Relaxed structures: P63/mcm Y5Ge3(10-10) on Fm-3m Cu(110)

1 cell of Y5Ge3(10-10) on 6 of Cu(110), with [0001] along [1-1-1]; the film is strained by +3.2% and −3.6% in the plane and +0.1% along its normal. The learned potential PET-MAD placed the film on the substrate, for up to three pairs of terminations. DFT then relaxed up to 6 Å on each side of the interface, with the rest of the substrate held and the rest of the film rigid, and the same atoms of each slab alone.

The interface (60 Cu, 12 Ge and 20 Y atoms), relaxed in r2SCAN+rVV10:
92
Lattice="5.0479 3.5694 0 -5.0479 7.1388 0 0 0 40.32" pbc="T T F"
Cu -1.258 1.783 7.33
Cu 1.266 1.783 7.33
Cu -3.782 5.352 7.33
Cu -1.258 5.352 7.33
Cu 1.266 5.352 7.33
Cu -1.258 8.921 7.33
Cu -2.52 3.568 8.465
Cu 0.004 3.568 8.465
Cu 2.528 3.568 8.465
Cu -5.044 7.137 8.465
Cu -2.52 7.137 8.465
Cu 0.004 7.137 8.465
Cu -1.257 1.785 9.763
Cu 1.267 1.785 9.763
Cu -3.781 5.354 9.763
Cu -1.257 5.354 9.763
Cu 1.267 5.354 9.763
Cu -1.257 8.924 9.763
Cu 0.001 0 10.998
Cu -2.523 3.569 10.998
Cu 0.001 3.569 10.998
Cu 2.525 3.569 10.998
Cu -2.523 7.139 10.998
Cu 0.001 7.139 10.998
Cu -1.262 1.785 12.236
Cu 1.262 1.785 12.236
Cu -3.786 5.354 12.236
Cu -1.262 5.354 12.236
Cu 1.262 5.354 12.236
Cu -1.262 8.924 12.236
Cu 0.003 3.574 13.511
Cu 2.517 3.581 13.497
Cu 5.043 3.574 13.466
Cu -2.523 7.135 13.466
Cu 0.003 7.128 13.502
Cu 2.518 7.137 13.51
Cu 1.258 1.777 14.731
Cu -1.248 5.342 14.745
Cu -3.791 5.361 14.731
Cu 3.766 5.369 14.743
Cu -1.266 8.924 14.717
Cu 1.257 5.359 14.806
Cu 4.997 3.579 15.922
Cu -2.484 7.13 15.92
Cu 0.004 3.535 16.035
Cu -2.536 3.605 16.032
Cu 2.483 3.551 16.006
Cu 0.026 7.164 16.026
Cu 1.227 1.62 17.222
Cu 3.679 5.342 17.249
Cu -3.762 5.512 17.215
Cu -1.275 8.926 17.21
Cu -1.173 5.362 17.251
Cu 1.249 5.371 17.413
Cu 4.874 3.556 18.43
Cu -2.364 7.136 18.424
Cu 0 3.323 18.507
Cu 2.373 3.366 18.471
Cu -2.542 3.81 18.52
Cu 0.127 7.398 18.523
Y 3.247 5.304 20.189
Y -0.697 5.376 20.175
Y -1.347 8.929 20.527
Y -3.777 6.985 20.78
Ge 0.976 3.093 20.95
Ge 1.466 7.516 20.957
Ge 4.051 4.014 22.769
Ge -1.551 6.65 22.767
Y -1.317 3.574 23.164
Y 1.251 5.3 23.164
Y 1.857 1.754 23.736
Y 0.553 8.873 23.761
Ge 0.534 3.621 25.594
Y 3.779 4.381 25.595
Y -1.327 6.259 25.592
Ge 1.92 7.018 25.592
Y 1.873 1.724 27.392
Y 0.578 8.914 27.391
Y -1.3 3.535 28.031
Y 1.226 5.319 28.03
Ge 4.025 4.035 28.44
Ge -1.572 6.599 28.439
Ge 0.934 3.063 30.218
Ge 1.529 7.573 30.221
Y -3.823 7.103 30.42
Y -1.292 8.881 30.428
Y -0.662 5.316 31.095
Y 3.12 5.319 31.093
Ge 4.372 3.544 32.789
Ge -1.919 7.083 32.795
Y 1.496 2.253 33.016
Y 0.958 8.382 33.021

The strained slab of P63/mcm Y5Ge3(10-10) alone (12 Ge and 20 Y atoms), relaxed in r2SCAN+rVV10:
32
Lattice="5.0479 3.5694 0 -5.0479 7.1388 0 0 0 25.92" pbc="T T F"
Y 3.199 5.275 6.555
Y -0.691 5.418 6.554
Y -3.804 7.065 7.047
Y -1.337 8.93 7.026
Ge 0.897 3.089 7.235
Ge 1.53 7.545 7.235
Ge 4.05 4.031 9.104
Ge -1.573 6.638 9.102
Y -1.308 3.562 9.476
Y 1.243 5.309 9.479
Y 1.86 1.731 10.107
Y 0.57 8.905 10.105
Ge 0.531 3.626 11.93
Y 3.777 4.386 11.931
Y -1.329 6.264 11.929
Ge 1.917 7.023 11.929
Y 1.871 1.728 13.728
Y 0.575 8.918 13.727
Y -1.302 3.539 14.367
Y 1.224 5.324 14.367
Ge 4.023 4.04 14.777
Ge -1.574 6.604 14.775
Ge 0.932 3.068 16.554
Ge 1.527 7.578 16.558
Y -3.825 7.108 16.756
Y -1.295 8.885 16.764
Y -0.664 5.32 17.431
Y 3.118 5.324 17.429
Ge 4.37 3.549 19.126
Ge -1.922 7.088 19.131
Y 1.493 2.258 19.352
Y 0.956 8.387 19.358

The interface (60 Cu, 12 Ge and 20 Y atoms), relaxed in r2SCAN+rVV10:
92
Lattice="5.0479 3.5694 0 -5.0479 7.1388 0 0 0 40.32" pbc="T T F"
Cu -1.258 1.783 7.262
Cu 1.266 1.783 7.262
Cu -3.782 5.352 7.262
Cu -1.258 5.352 7.262
Cu 1.266 5.352 7.262
Cu -1.258 8.921 7.262
Cu -2.52 3.568 8.398
Cu 0.004 3.568 8.398
Cu 2.528 3.568 8.398
Cu -5.044 7.137 8.398
Cu -2.52 7.137 8.398
Cu 0.004 7.137 8.398
Cu -1.257 1.785 9.695
Cu 1.267 1.785 9.695
Cu -3.781 5.354 9.695
Cu -1.257 5.354 9.695
Cu 1.267 5.354 9.695
Cu -1.257 8.924 9.695
Cu 0.001 0 10.93
Cu -2.523 3.569 10.93
Cu 0.001 3.569 10.93
Cu 2.525 3.569 10.93
Cu -2.523 7.139 10.93
Cu 0.001 7.139 10.93
Cu -1.262 1.785 12.168
Cu 1.262 1.785 12.168
Cu -3.786 5.354 12.168
Cu -1.262 5.354 12.168
Cu 1.262 5.354 12.168
Cu -1.262 8.924 12.168
Cu 0.001 0 13.423
Cu -0.002 3.574 13.426
Cu 2.524 3.573 13.428
Cu -2.53 7.14 13.423
Cu -0.006 7.135 13.428
Cu 2.52 7.135 13.426
Cu -1.264 1.796 14.695
Cu 1.258 1.79 14.67
Cu -1.272 5.344 14.695
Cu 1.256 5.355 14.682
Cu -1.268 8.924 14.678
Cu 1.254 8.919 14.67
Cu -0.015 0.023 15.908
Cu -0.005 3.565 15.933
Cu 2.52 3.589 15.927
Cu -2.525 7.118 15.909
Cu -0.012 7.122 15.927
Cu 2.513 7.146 15.932
Cu 1.283 1.782 17.167
Cu 1.251 5.355 17.22
Cu -1.273 8.925 17.189
Cu 1.221 8.93 17.167
Cu -1.245 5.314 17.254
Cu 3.749 5.397 17.253
Cu -2.582 7.122 18.346
Cu -5.014 7.159 18.345
Cu 0.072 3.49 18.424
Cu 2.532 3.535 18.41
Cu -0.031 7.18 18.408
Cu 2.43 7.22 18.42
Ge 3.946 4.137 20.299
Ge -1.442 6.602 20.304
Y 1.251 5.363 20.36
Y 1.802 1.781 20.721
Y 0.696 8.948 20.719
Y -1.276 3.586 20.873
Ge 0.657 3.675 22.982
Y 3.766 4.37 23.011
Y -1.266 6.366 23.013
Ge 1.841 7.059 22.981
Y 1.875 1.782 24.775
Y 0.624 8.954 24.774
Y -1.276 3.583 25.409
Y 1.25 5.368 25.408
Ge 4.056 4.077 25.841
Ge -1.556 6.657 25.84
Ge 0.968 3.089 27.449
Ge 1.531 7.646 27.451
Y -3.798 7.152 27.881
Y -1.275 8.937 27.881
Y -0.625 5.336 28.518
Y 3.121 5.398 28.52
Y 1.216 2.732 30.292
Ge 4.434 3.543 30.31
Ge -1.935 7.192 30.311
Y 1.277 8 30.292
Y -0.603 5.296 32.298
Y 3.088 5.429 32.309
Y -3.801 7.151 32.7
Y -1.275 8.939 32.694
Ge 1.062 2.955 33.094
Ge 1.438 7.778 33.093

The strained slab of P63/mcm Y5Ge3(10-10) alone (12 Ge and 20 Y atoms), relaxed in r2SCAN+rVV10:
32
Lattice="5.0479 3.5694 0 -5.0479 7.1388 0 0 0 25.92" pbc="T T F"
Ge 3.942 4.238 6.487
Ge -1.445 6.505 6.487
Y -1.272 3.586 6.975
Y 1.25 5.375 6.98
Y 1.927 1.743 7.306
Y 0.578 9.005 7.306
Ge 0.578 3.647 9.314
Y 3.837 4.393 9.302
Y -1.336 6.353 9.302
Ge 1.925 7.099 9.314
Y 1.896 1.784 11.082
Y 0.606 8.962 11.082
Y -1.274 3.589 11.724
Y 1.252 5.373 11.723
Ge 4.058 4.083 12.156
Ge -1.554 6.662 12.155
Ge 0.97 3.095 13.765
Ge 1.533 7.652 13.766
Y -3.796 7.158 14.196
Y -1.274 8.943 14.196
Y -0.623 5.342 14.833
Y 3.123 5.403 14.835
Y 1.218 2.738 16.607
Ge 4.436 3.548 16.625
Ge -1.933 7.198 16.626
Y 1.279 8.006 16.607
Y -0.601 5.301 18.614
Y 3.09 5.434 18.625
Y -3.799 7.157 19.015
Y -1.274 8.944 19.009
Ge 1.064 2.961 19.409
Ge 1.439 7.784 19.408

The interface (60 Cu, 12 Ge and 20 Y atoms), relaxed in r2SCAN+rVV10:
92
Lattice="5.0479 3.5694 0 -5.0479 7.1388 0 0 0 38.4" pbc="T T F"
Cu -1.258 1.783 6.522
Cu 1.266 1.783 6.522
Cu -3.782 5.352 6.522
Cu -1.258 5.352 6.522
Cu 1.266 5.352 6.522
Cu -1.258 8.921 6.522
Cu -2.52 3.568 7.657
Cu 0.004 3.568 7.657
Cu 2.528 3.568 7.657
Cu -5.044 7.137 7.657
Cu -2.52 7.137 7.657
Cu 0.004 7.137 7.657
Cu -1.257 1.785 8.955
Cu 1.267 1.785 8.955
Cu -3.781 5.354 8.955
Cu -1.257 5.354 8.955
Cu 1.267 5.354 8.955
Cu -1.257 8.924 8.955
Cu 0.001 0 10.19
Cu -2.523 3.569 10.19
Cu 0.001 3.569 10.19
Cu 2.525 3.569 10.19
Cu -2.523 7.139 10.19
Cu 0.001 7.139 10.19
Cu -1.262 1.785 11.428
Cu 1.262 1.785 11.428
Cu -3.786 5.354 11.428
Cu -1.262 5.354 11.428
Cu 1.262 5.354 11.428
Cu -1.262 8.924 11.428
Cu -0.001 0.002 12.698
Cu -0.009 3.558 12.673
Cu 2.531 3.553 12.694
Cu 0.005 7.148 12.667
Cu 2.521 7.137 12.663
Cu -2.533 7.156 12.695
Cu 1.264 5.334 13.887
Cu -1.273 5.367 13.886
Cu 1.256 8.931 13.948
Cu 1.241 1.805 13.965
Cu 3.785 5.348 13.95
Cu -1.249 8.908 13.961
Cu 2.518 7.135 15.102
Cu 2.597 3.511 15.221
Cu 0.027 3.636 15.184
Cu 5.043 3.57 15.223
Cu -0.038 7.075 15.155
Cu -2.607 7.197 15.219
Cu 1.542 5.345 16.309
Cu -1.556 5.359 16.304
Cu -1.131 1.883 16.473
Cu 1.117 8.821 16.469
Cu 1.285 1.875 16.566
Cu -1.299 8.832 16.564
Cu -0.028 6.622 17.513
Cu 0.009 4.136 17.57
Cu 5.039 3.563 17.66
Cu 2.517 7.139 17.764
Cu 2.592 3.532 17.907
Cu -2.61 7.177 17.908
Y -0.057 2.232 19.235
Ge -1.708 5.324 19.241
Ge 1.693 5.391 19.241
Y 0.039 8.456 19.244
Y 3.087 3.567 21.032
Y -3.105 7.131 21.034
Y 2.516 7.134 21.534
Y -0.009 5.351 21.721
Ge 0.271 2.236 22.065
Ge -0.288 8.466 22.072
Ge 2.248 4.869 23.676
Ge -2.266 5.833 23.678
Y 2.515 1.782 24.11
Y 5.038 3.567 24.11
Y -0.657 3.595 24.749
Y 0.64 7.107 24.751
Ge 0.685 1.696 26.546
Y 2.486 4.507 26.546
Y -2.503 6.198 26.549
Ge -0.701 9.008 26.548
Y -0.656 3.589 28.342
Y 0.636 7.115 28.343
Y 2.514 1.784 28.978
Y 5.042 3.566 28.979
Ge 2.233 4.869 29.389
Ge -2.243 5.835 29.387
Ge 0.293 2.241 31.197
Ge -0.307 8.456 31.193
Y -0.005 5.343 31.388
Y 2.51 7.144 31.404
Y 3.114 3.624 31.913
Y -3.115 7.089 31.913

The strained slab of P63/mcm Y5Ge3(10-10) alone (12 Ge and 20 Y atoms), relaxed in r2SCAN+rVV10:
32
Lattice="5.0479 3.5694 0 -5.0479 7.1388 0 0 0 25.92" pbc="T T F"
Y -0.29 3.075 6.52
Y 0.274 7.624 6.52
Ge 1.896 5.333 6.783
Ge -1.913 5.365 6.784
Y 3.137 3.576 8.524
Y -3.155 7.122 8.525
Y -0.01 5.351 9.159
Y 2.516 7.133 9.158
Ge 0.289 2.253 9.331
Ge -0.305 8.447 9.331
Ge 2.238 4.848 11.149
Ge -2.258 5.85 11.15
Y 2.515 1.78 11.553
Y 5.038 3.565 11.553
Y -0.657 3.594 12.192
Y 0.64 7.105 12.194
Ge 0.685 1.695 13.989
Y 2.486 4.506 13.989
Y -2.503 6.197 13.992
Ge -0.701 9.007 13.991
Y -0.656 3.588 15.784
Y 0.636 7.113 15.786
Y 2.514 1.782 16.421
Y 5.042 3.565 16.422
Ge 2.234 4.868 16.831
Ge -2.243 5.834 16.83
Ge 0.293 2.24 18.639
Ge -0.307 8.455 18.636
Y -0.004 5.342 18.831
Y 2.511 7.142 18.846
Y 3.114 3.623 19.356
Y -3.115 7.088 19.356
